Relaxed crystal structures

TaMoN2 (Pmmn), relaxed in r2SCAN:
{"group": "Pmmn", "origin": 2, "cell": {"a": 2.902, "b": 11.43, "c": 5.039}, "sites": [["Ta", "2a", 0.25, 0.25, 0.2461], ["Ta", "2b", 0.25, 0.75, 0.2486], ["Mo", "4e", 0.25, 0.0004, 0.2748], ["N", "4e", 0.25, 0.1238, 0.9158], ["N", "4e", 0.25, 0.6294, 0.5836]]}

VWN2 (P63/mmc), no spin, relaxed in r2SCAN:
{"group": "P6_3/mmc", "cell": {"a": 2.842, "c": 10.793}, "sites": [["V", "2a", 0, 0, 0], ["W", "2d", "1/3", "2/3", 0.75], ["N", "4f", "1/3", "2/3", 0.1263]]}

TaWN2 (Pmmn), relaxed in r2SCAN:
{"group": "Pmmn", "origin": 2, "cell": {"a": 2.894, "b": 11.526, "c": 5.021}, "sites": [["Ta", "2a", 0.25, 0.25, 0.2462], ["Ta", "2b", 0.25, 0.75, 0.2489], ["W", "4e", 0.25, 0.0005, 0.2738], ["N", "4e", 0.25, 0.1221, 0.9163], ["N", "4e", 0.25, 0.6295, 0.5844]]}

TaVN2 (P-6m2), relaxed in r2SCAN:
{"group": "P-6m2", "cell": {"a": 2.853, "c": 5.515}, "sites": [["V", "1a", 0, 0, 0], ["Ta", "1b", 0, 0, 0.5], ["N", "2h", "1/3", "2/3", 0.2363]]}

TaMoN2 (P-6m2), relaxed in r2SCAN:
{"group": "P-6m2", "cell": {"a": 2.907, "c": 5.711}, "sites": [["Mo", "1a", 0, 0, 0], ["Ta", "1b", 0, 0, 0.5], ["N", "2h", "1/3", "2/3", 0.2504]]}
